Relaxed structures: CuInSiSe4

One point defect at a time was put into CuInSiSe4: Si vacancy; In-on-Cu antisite; Cu-on-In antisite. The perfect cell has 35 atoms. Its lattice was held, and the atoms relaxed.

CuInSiSe4 (I-4), relaxed in r2SCAN+rVV10:
{"group": "I-4", "cell": {"a": 5.779, "c": 10.322}, "sites": [["Cu", "2a", 0, 0, 0], ["In", "2b", 0, 0, 0.5], ["Se", "8g", 0.2279, 0.2422, 0.1402], ["Si", "2c", 0, 0.5, 0.25]]}

A neutral Si vacancy in CuInSiSe4 (I-4), 35-atom cell, relaxed in r2SCAN:
{"group": "I-4", "cell": {"a": 13.045, "c": 10.365}, "sites": [["Cu", "2c", 0, 0.5, 0.25], ["Cu", "8g", 0.0908, 0.8068, 0.7652], ["In", "2d", 0, 0.5, 0.75], ["In", "8g", 0.0975, 0.802, 0.234], ["Se", "8g", 0.0228, 0.0925, 0.6422], ["Se", "8g", 0.0434, 0.6584, 0.8895], ["Se", "8g", 0.0467, 0.6464, 0.3861], ["Se", "8g", 0.0657, 0.1614, 0.0932], ["Se", "8g", 0.2302, 0.7515, 0.62], ["Si", "8g", 0.1074, 0.3101, 0.9955]]}

A neutral Si vacancy in CuInSiSe4 (I-4), 35-atom cell, relaxed in PBEsol:
{"group": "I-4", "cell": {"a": 12.877, "c": 10.287}, "sites": [["Cu", "2c", 0, 0.5, 0.25], ["Cu", "8g", 0.0913, 0.8069, 0.7649], ["In", "2d", 0, 0.5, 0.75], ["In", "8g", 0.0982, 0.8021, 0.2334], ["Se", "8g", 0.0225, 0.0937, 0.638], ["Se", "8g", 0.0426, 0.6464, 0.3867], ["Se", "8g", 0.0472, 0.6586, 0.8916], ["Se", "8g", 0.0657, 0.1577, 0.0906], ["Se", "8g", 0.2293, 0.7554, 0.6178], ["Si", "8g", 0.1074, 0.3108, 0.9959]]}

A neutral Si vacancy in CuInSiSe4 (I-4), 35-atom cell, relaxed in r2SCAN+rVV10:
{"group": "I-4", "cell": {"a": 12.922, "c": 10.322}, "sites": [["Cu", "2c", 0, 0.5, 0.25], ["Cu", "8g", 0.0905, 0.8065, 0.7646], ["In", "2d", 0, 0.5, 0.75], ["In", "8g", 0.098, 0.8018, 0.2339], ["Se", "8g", 0.0232, 0.0937, 0.6397], ["Se", "8g", 0.044, 0.6471, 0.3873], ["Se", "8g", 0.0453, 0.6581, 0.8908], ["Se", "8g", 0.0656, 0.16, 0.0924], ["Se", "8g", 0.2302, 0.7542, 0.6179], ["Si", "8g", 0.1077, 0.3106, 0.9958]]}

A neutral In-on-Cu antisite in CuInSiSe4 (I-4), 35-atom cell, relaxed in r2SCAN:
{"group": "I-4", "cell": {"a": 13.045, "c": 10.365}, "sites": [["Cu", "8g", 0.1044, 0.2994, 0.503], ["In", "2a", 0, 0, 0], ["In", "2b", 0, 0, 0.5], ["In", "8g", 0.0917, 0.3038, 0.0041], ["Se", "8g", 0.035, 0.6444, 0.3664], ["Se", "8g", 0.0393, 0.1628, 0.6364], ["Se", "8g", 0.0531, 0.1649, 0.1784], ["Se", "8g", 0.0652, 0.655, 0.8555], ["Se", "8g", 0.245, 0.7502, 0.1279], ["Si", "2c", 0, 0.5, 0.25], ["Si", "8g", 0.1109, 0.7961, 0.7379]]}

A neutral In-on-Cu antisite in CuInSiSe4 (I-4), 35-atom cell, relaxed in PBEsol:
{"group": "I-4", "cell": {"a": 12.877, "c": 10.287}, "sites": [["Cu", "8g", 0.1039, 0.2998, 0.5032], ["In", "2a", 0, 0, 0], ["In", "2b", 0, 0, 0.5], ["In", "8g", 0.0915, 0.3038, 0.0032], ["Se", "8g", 0.0353, 0.6487, 0.3641], ["Se", "8g", 0.0431, 0.1628, 0.6389], ["Se", "8g", 0.0491, 0.1644, 0.1797], ["Se", "8g", 0.0651, 0.6507, 0.8524], ["Se", "8g", 0.2407, 0.7495, 0.1297], ["Si", "2c", 0, 0.5, 0.25], ["Si", "8g", 0.1111, 0.796, 0.7376]]}

A neutral In-on-Cu antisite in CuInSiSe4 (I-4), 35-atom cell, relaxed in r2SCAN+rVV10:
{"group": "I-4", "cell": {"a": 12.922, "c": 10.322}, "sites": [["Cu", "8g", 0.1042, 0.3, 0.0025], ["In", "2a", 0, 0, 0], ["In", "2b", 0, 0, 0.5], ["In", "8g", 0.0908, 0.3022, 0.5038], ["Se", "8g", 0.0365, 0.6457, 0.866], ["Se", "8g", 0.0408, 0.163, 0.137], ["Se", "8g", 0.051, 0.1645, 0.6803], ["Se", "8g", 0.0647, 0.6528, 0.3536], ["Se", "8g", 0.2418, 0.7508, 0.6293], ["Si", "2d", 0, 0.5, 0.75], ["Si", "8g", 0.1115, 0.7957, 0.2371]]}

A neutral Cu-on-In antisite in CuInSiSe4 (I-4), 35-atom cell, relaxed in r2SCAN:
{"group": "I-4", "cell": {"a": 13.045, "c": 10.365}, "sites": [["Cu", "2a", 0, 0, 0], ["Cu", "2b", 0, 0, 0.5], ["Cu", "8g", 0.0998, 0.2979, 0.5061], ["In", "8g", 0.0993, 0.2973, 0.999], ["Se", "8g", 0.0386, 0.1531, 0.6221], ["Se", "8g", 0.039, 0.6451, 0.3647], ["Se", "8g", 0.0513, 0.1393, 0.1414], ["Se", "8g", 0.0611, 0.6565, 0.8579], ["Se", "8g", 0.2393, 0.2499, 0.3611], ["Si", "2c", 0, 0.5, 0.25], ["Si", "8g", 0.1, 0.8031, 0.7437]]}

A neutral Cu-on-In antisite in CuInSiSe4 (I-4), 35-atom cell, relaxed in PBEsol:
{"group": "I-4", "cell": {"a": 12.877, "c": 10.287}, "sites": [["Cu", "2a", 0, 0, 0], ["Cu", "2b", 0, 0, 0.5], ["Cu", "8g", 0.1007, 0.2989, 0.505], ["In", "8g", 0.0991, 0.2971, 0.9987], ["Se", "8g", 0.039, 0.6489, 0.3632], ["Se", "8g", 0.0413, 0.1525, 0.6215], ["Se", "8g", 0.0471, 0.1392, 0.1434], ["Se", "8g", 0.0613, 0.6529, 0.8555], ["Se", "8g", 0.2395, 0.2543, 0.3587], ["Si", "2c", 0, 0.5, 0.25], ["Si", "8g", 0.1003, 0.8033, 0.7435]]}

A neutral Cu-on-In antisite in CuInSiSe4 (I-4), 35-atom cell, relaxed in r2SCAN+rVV10:
{"group": "I-4", "cell": {"a": 12.922, "c": 10.322}, "sites": [["Cu", "2a", 0, 0, 0], ["Cu", "2b", 0, 0, 0.5], ["Cu", "8g", 0.1004, 0.2982, 0.5057], ["In", "8g", 0.0993, 0.2972, 0.9989], ["Se", "8g", 0.0393, 0.647, 0.3637], ["Se", "8g", 0.0406, 0.1526, 0.623], ["Se", "8g", 0.049, 0.1397, 0.1428], ["Se", "8g", 0.0608, 0.6546, 0.8565], ["Se", "8g", 0.2399, 0.2522, 0.3594], ["Si", "2c", 0, 0.5, 0.25], ["Si", "8g", 0.1001, 0.8033, 0.7437]]}
